Relaxed structures: Cmcm TiSi2(010) on P42/mnm RuIn3(001)

4 cells of TiSi2(010) on 1 of RuIn3(001), with [001] along [100]; the film is strained by −0.5% and −1.7% in the plane and +0.6% along its normal. The learned potential PET-MAD placed the film on the substrate, for up to three pairs of terminations. DFT then relaxed up to 6 Å on each side of the interface, with the rest of the substrate held and the rest of the film rigid, and the same atoms of each slab alone.

The interface (42 In, 14 Ru, 32 Si and 16 Ti atoms), relaxed in r2SCAN+rVV10:
104
Lattice="7.0078 0 0 0 7.0078 0 0 0 51.2" pbc="T T F"
In 6.021 1.074 6.72
In 4.773 3.869 6.885
In 0.531 3.641 8.033
In 3.385 6.979 8.03
Ru 5.835 5.866 8.263
Ru 1.037 1.079 8.432
In 5.872 1.127 9.969
In 1.093 5.907 9.963
In 2.461 2.391 10.158
In 4.594 4.582 10.162
In 0.006 3.505 11.842
Ru 4.6 2.407 11.901
Ru 2.411 4.599 11.901
In 3.509 6.999 11.857
In 2.416 2.416 13.586
In 4.592 4.592 13.586
In 5.92 1.088 13.782
In 1.088 5.92 13.782
In 3.504 0 15.504
Ru 1.091 1.091 15.504
In 0 3.504 15.504
Ru 5.917 5.917 15.504
In 5.92 1.088 17.226
In 1.088 5.92 17.226
In 2.416 2.416 17.421
In 4.592 4.592 17.421
In 3.504 0 19.143
Ru 4.595 2.413 19.143
In 0 3.504 19.143
Ru 2.413 4.595 19.143
In 2.416 2.416 20.866
In 4.592 4.592 20.866
In 5.92 1.088 21.061
In 1.088 5.92 21.061
In 3.504 0 22.783
Ru 1.091 1.091 22.783
In 0 3.504 22.783
Ru 5.917 5.917 22.783
In 5.92 1.088 24.505
In 1.088 5.92 24.505
In 2.416 2.416 24.7
In 4.592 4.592 24.7
Ru 4.589 2.418 26.415
In 6.993 3.557 26.388
Ru 2.433 4.572 26.421
In 3.515 6.984 26.427
In 6.176 0.935 27.981
In 2.3 2.253 28.036
In 4.608 4.564 28.23
In 1.051 5.902 28.304
In 6.953 3.71 30.131
In 3.175 6.351 30.235
Ru 6.044 6.131 30.402
Ru 1.088 1.221 30.476
In 5.128 1.566 30.487
In 2.962 3.348 30.616
Si 0.951 6.23 31.877
Si 4.669 6.149 32.426
Si 1.082 2.688 32.464
Si 4.584 2.811 32.801
Ti 2.837 0.946 33.084
Ti 6.32 0.989 33.066
Ti 2.796 4.546 33.186
Ti 6.395 4.501 33.159
Si 1.083 0.982 35.043
Si 4.59 0.985 35.101
Si 2.832 2.734 35.099
Si 6.347 2.743 35.121
Si 1.086 4.505 35.113
Si 4.596 4.502 35.116
Si 6.349 6.25 35.071
Si 2.83 6.255 35.103
Ti 1.086 2.734 37.122
Ti 4.59 2.739 37.12
Ti 1.085 6.251 37.133
Ti 4.594 6.251 37.125
Si 2.839 0.99 37.711
Si 6.343 0.99 37.711
Si 2.839 4.494 37.711
Si 6.343 4.494 37.711
Si 1.087 0.988 39.304
Si 4.59 0.988 39.304
Si 1.087 4.492 39.304
Si 4.59 4.492 39.304
Ti 2.839 2.739 39.879
Ti 6.343 2.739 39.879
Ti 2.839 6.243 39.879
Ti 6.343 6.243 39.879
Si 2.839 0.99 41.894
Si 6.343 0.99 41.894
Si 1.088 2.742 41.884
Si 4.592 2.742 41.884
Si 2.839 4.494 41.894
Si 6.343 4.494 41.894
Si 1.088 6.246 41.884
Si 4.592 6.246 41.884
Ti 1.086 0.987 43.855
Ti 4.59 0.987 43.855
Ti 1.086 4.491 43.855
Ti 4.59 4.491 43.855
Si 2.838 2.738 44.474
Si 6.342 2.738 44.474
Si 2.838 6.242 44.474
Si 6.342 6.242 44.474

The strained slab of Cmcm TiSi2(010) alone (32 Si and 16 Ti atoms), relaxed in r2SCAN+rVV10:
48
Lattice="7.0078 0 0 0 7.0078 0 0 0 25.6" pbc="T T F"
Si 1.139 2.745 6.949
Si 4.643 2.745 6.948
Si 1.139 6.249 6.948
Si 4.643 6.249 6.949
Ti 2.891 0.993 7.416
Ti 6.395 0.993 7.415
Ti 2.891 4.497 7.416
Ti 6.395 4.497 7.415
Si 1.139 0.993 9.394
Si 4.643 0.993 9.394
Si 2.891 2.745 9.393
Si 6.395 2.745 9.393
Si 1.139 4.497 9.394
Si 4.643 4.497 9.394
Si 2.891 6.249 9.393
Si 6.395 6.249 9.393
Ti 1.138 2.745 11.403
Ti 4.642 2.745 11.403
Ti 1.138 6.249 11.403
Ti 4.642 6.249 11.403
Si 2.89 0.994 12.01
Si 6.394 0.994 12.01
Si 2.89 4.497 12.01
Si 6.394 4.497 12.01
Si 1.138 0.991 13.602
Si 4.642 0.991 13.602
Si 1.138 4.495 13.602
Si 4.642 4.495 13.602
Ti 2.89 2.742 14.177
Ti 6.394 2.742 14.177
Ti 2.89 6.246 14.177
Ti 6.394 6.246 14.177
Si 2.89 0.993 16.192
Si 6.394 0.993 16.192
Si 1.139 2.745 16.182
Si 4.643 2.745 16.182
Si 2.89 4.497 16.192
Si 6.394 4.497 16.192
Si 1.139 6.249 16.182
Si 4.643 6.249 16.182
Ti 1.137 0.99 18.153
Ti 4.641 0.99 18.153
Ti 1.137 4.494 18.153
Ti 4.641 4.494 18.153
Si 2.89 2.742 18.772
Si 6.394 2.742 18.772
Si 2.89 6.246 18.772
Si 6.394 6.246 18.772

The interface (42 In, 14 Ru, 32 Si and 16 Ti atoms), relaxed in r2SCAN+rVV10:
104
Lattice="7.0078 0 0 0 7.0078 0 0 0 51.2" pbc="T T F"
In 2.473 2.47 6.675
In 4.535 4.524 6.684
In 0.007 3.507 8.2
In 3.497 7.002 8.203
Ru 1.081 1.084 8.405
Ru 5.92 5.924 8.406
In 5.86 1.145 9.969
In 1.137 5.867 9.978
In 2.417 2.411 10.214
In 4.599 4.593 10.217
In 3.507 0.001 11.918
Ru 4.6 2.411 11.943
In 0.002 3.5 11.917
Ru 2.41 4.599 11.944
In 2.416 2.416 13.637
In 4.592 4.592 13.637
In 5.92 1.088 13.832
In 1.088 5.92 13.832
In 3.504 0 15.554
Ru 1.091 1.091 15.554
In 0 3.504 15.554
Ru 5.917 5.917 15.554
In 5.92 1.088 17.276
In 1.088 5.92 17.276
In 2.416 2.416 17.471
In 4.592 4.592 17.471
In 3.504 0 19.193
Ru 4.595 2.413 19.193
In 0 3.504 19.193
Ru 2.413 4.595 19.193
In 2.416 2.416 20.916
In 4.592 4.592 20.916
In 5.92 1.088 21.111
In 1.088 5.92 21.111
In 3.504 0 22.833
Ru 1.091 1.091 22.833
In 0 3.504 22.833
Ru 5.917 5.917 22.833
In 5.92 1.088 24.555
In 1.088 5.92 24.555
In 2.416 2.416 24.75
In 4.592 4.592 24.75
In 3.452 0.015 26.441
Ru 4.59 2.42 26.461
In 0.023 3.495 26.478
Ru 2.434 4.576 26.47
In 6.066 0.844 28.041
In 4.752 4.71 28.09
In 2.449 2.397 28.277
In 1.103 5.957 28.353
In 3.297 0.06 30.2
In 0.659 3.834 30.28
Ru 0.875 0.973 30.406
Ru 5.785 5.921 30.547
In 5.446 1.881 30.558
In 3.663 4.044 30.672
Si 0.779 6.068 31.913
Si 0.859 2.335 32.466
Si 4.32 5.928 32.525
Si 4.19 2.413 32.861
Ti 6.029 0.688 33.13
Ti 6.056 4.156 33.133
Ti 2.492 0.609 33.216
Ti 2.46 4.208 33.237
Si 0.752 0.651 35.128
Si 6.019 5.918 35.098
Si 4.26 0.655 35.173
Si 2.499 2.407 35.171
Si 6.018 2.411 35.156
Si 0.746 4.173 35.151
Si 4.268 4.169 35.151
Si 2.498 5.917 35.173
Ti 0.751 2.41 37.181
Ti 4.264 2.413 37.174
Ti 0.749 5.915 37.187
Ti 4.27 5.916 37.175
Si 2.508 0.66 37.765
Si 6.012 0.66 37.765
Si 2.508 4.164 37.765
Si 6.012 4.164 37.765
Si 0.756 0.658 39.357
Si 4.26 0.658 39.357
Si 0.756 4.162 39.357
Si 4.26 4.162 39.357
Ti 2.508 2.409 39.932
Ti 6.012 2.409 39.932
Ti 2.508 5.913 39.932
Ti 6.012 5.913 39.932
Si 2.508 0.66 41.947
Si 6.012 0.66 41.947
Si 0.757 2.412 41.937
Si 4.261 2.412 41.937
Si 2.508 4.164 41.947
Si 6.012 4.164 41.947
Si 0.757 5.916 41.937
Si 4.261 5.916 41.937
Ti 0.755 0.657 43.909
Ti 4.259 0.657 43.909
Ti 0.755 4.161 43.909
Ti 4.259 4.161 43.909
Si 2.508 2.408 44.527
Si 6.012 2.408 44.527
Si 2.508 5.912 44.527
Si 6.012 5.912 44.527

The interface (42 In, 14 Ru, 32 Si and 16 Ti atoms), relaxed in r2SCAN+rVV10:
104
Lattice="7.0078 0 0 0 7.0078 0 0 0 51.2" pbc="T T F"
In 2.473 2.47 6.735
In 4.535 4.524 6.744
In 0.007 3.507 8.259
In 3.497 7.002 8.262
Ru 1.081 1.084 8.464
Ru 5.92 5.924 8.466
In 5.86 1.145 10.029
In 1.137 5.867 10.038
In 2.417 2.411 10.273
In 4.599 4.593 10.277
In 3.507 0.001 11.977
Ru 4.6 2.411 12.003
In 0.002 3.5 11.977
Ru 2.41 4.599 12.003
In 2.416 2.416 13.696
In 4.592 4.592 13.696
In 5.92 1.088 13.891
In 1.088 5.92 13.891
In 3.504 0 15.613
Ru 1.091 1.091 15.613
In 0 3.504 15.613
Ru 5.917 5.917 15.613
In 5.92 1.088 17.336
In 1.088 5.92 17.336
In 2.416 2.416 17.531
In 4.592 4.592 17.531
In 3.504 0 19.253
Ru 4.595 2.413 19.253
In 0 3.504 19.253
Ru 2.413 4.595 19.253
In 2.416 2.416 20.975
In 4.592 4.592 20.975
In 5.92 1.088 21.17
In 1.088 5.92 21.17
In 3.504 0 22.892
Ru 1.091 1.091 22.892
In 0 3.504 22.892
Ru 5.917 5.917 22.892
In 5.92 1.088 24.615
In 1.088 5.92 24.615
In 2.416 2.416 24.81
In 4.592 4.592 24.81
In 3.462 0.009 26.544
Ru 4.595 2.414 26.509
In 6.998 3.542 26.549
Ru 2.423 4.581 26.516
In 2.312 2.365 28.153
In 4.636 4.707 28.151
In 5.991 0.984 28.322
In 1.179 5.825 28.559
Ru 1.017 1.033 30.199
Ru 5.987 5.979 30.203
In 5.862 3.185 30.423
In 3.806 1.178 30.479
In 1.571 3.479 30.946
In 3.543 5.452 30.957
Si 0.577 6.442 31.908
Ti 5.766 1.267 32.756
Ti 5.766 4.859 32.911
Ti 2.147 1.249 32.968
Si 3.974 3.027 33.276
Ti 2.185 4.852 33.284
Si 0.452 3.032 33.593
Si 3.979 6.604 33.613
Si 6.001 6.602 34.776
Si 2.063 6.621 35.017
Si 2.3 3.029 35.113
Si 5.638 3.059 35.056
Ti 4.002 1.263 35.731
Ti 4 4.9 35.725
Ti 0.457 1.393 35.785
Ti 0.459 4.743 35.754
Si 2.233 1.318 37.739
Si 5.73 1.32 37.73
Si 3.982 3.07 37.731
Si 2.233 4.829 37.725
Si 5.727 4.831 37.712
Si 0.471 6.582 37.733
Si 3.984 6.581 37.738
Si 0.475 3.073 37.763
Ti 2.229 3.076 39.74
Ti 5.733 3.076 39.74
Ti 2.229 6.58 39.74
Ti 5.733 6.58 39.74
Si 0.475 1.324 40.366
Si 3.979 1.324 40.366
Si 0.475 4.828 40.366
Si 3.979 4.828 40.366
Si 2.227 1.322 41.998
Si 5.731 1.322 41.998
Si 2.227 4.826 41.998
Si 5.731 4.826 41.998
Ti 0.476 3.073 42.493
Ti 3.98 3.073 42.493
Ti 0.476 6.577 42.493
Ti 3.98 6.577 42.493
Si 0.475 1.325 44.534
Si 3.979 1.325 44.534
Si 2.226 3.074 44.522
Si 5.73 3.074 44.522
Si 0.475 4.829 44.534
Si 3.979 4.829 44.534
Si 2.226 6.578 44.522
Si 5.73 6.578 44.522

The strained slab of Cmcm TiSi2(010) alone (32 Si and 16 Ti atoms), relaxed in r2SCAN+rVV10:
48
Lattice="7.0078 0 0 0 7.0078 0 0 0 25.6" pbc="T T F"
Si 0.466 3.08 6.728
Si 3.97 6.584 6.773
Ti 2.217 1.333 7.017
Ti 5.723 1.333 7.017
Ti 2.213 4.832 7.017
Ti 5.728 4.832 7.017
Si 3.97 3.084 7.444
Si 0.466 6.588 7.44
Si 2.075 3.083 8.906
Si 5.864 3.083 8.906
Si 2.353 6.587 8.91
Si 5.587 6.587 8.909
Ti 0.466 1.234 9.691
Ti 3.97 1.425 9.686
Ti 3.97 4.74 9.687
Ti 0.466 4.931 9.691
Si 2.218 1.331 11.666
Si 5.721 1.331 11.666
Si 0.466 3.083 11.68
Si 3.97 3.083 11.699
Si 2.218 4.835 11.666
Si 5.722 4.835 11.666
Si 0.466 6.587 11.7
Si 3.97 6.587 11.68
Ti 2.218 3.083 13.686
Ti 5.722 3.083 13.686
Ti 2.218 6.587 13.686
Ti 5.722 6.587 13.686
Si 0.465 1.331 14.312
Si 3.968 1.331 14.312
Si 0.465 4.835 14.312
Si 3.968 4.835 14.312
Si 2.216 1.329 15.944
Si 5.72 1.329 15.944
Si 2.216 4.833 15.944
Si 5.72 4.833 15.944
Ti 0.465 3.08 16.439
Ti 3.969 3.08 16.439
Ti 0.465 6.584 16.439
Ti 3.969 6.584 16.439
Si 0.465 1.332 18.48
Si 3.968 1.332 18.48
Si 2.215 3.081 18.468
Si 5.719 3.081 18.468
Si 0.465 4.836 18.48
Si 3.968 4.836 18.48
Si 2.215 6.585 18.468
Si 5.719 6.585 18.468
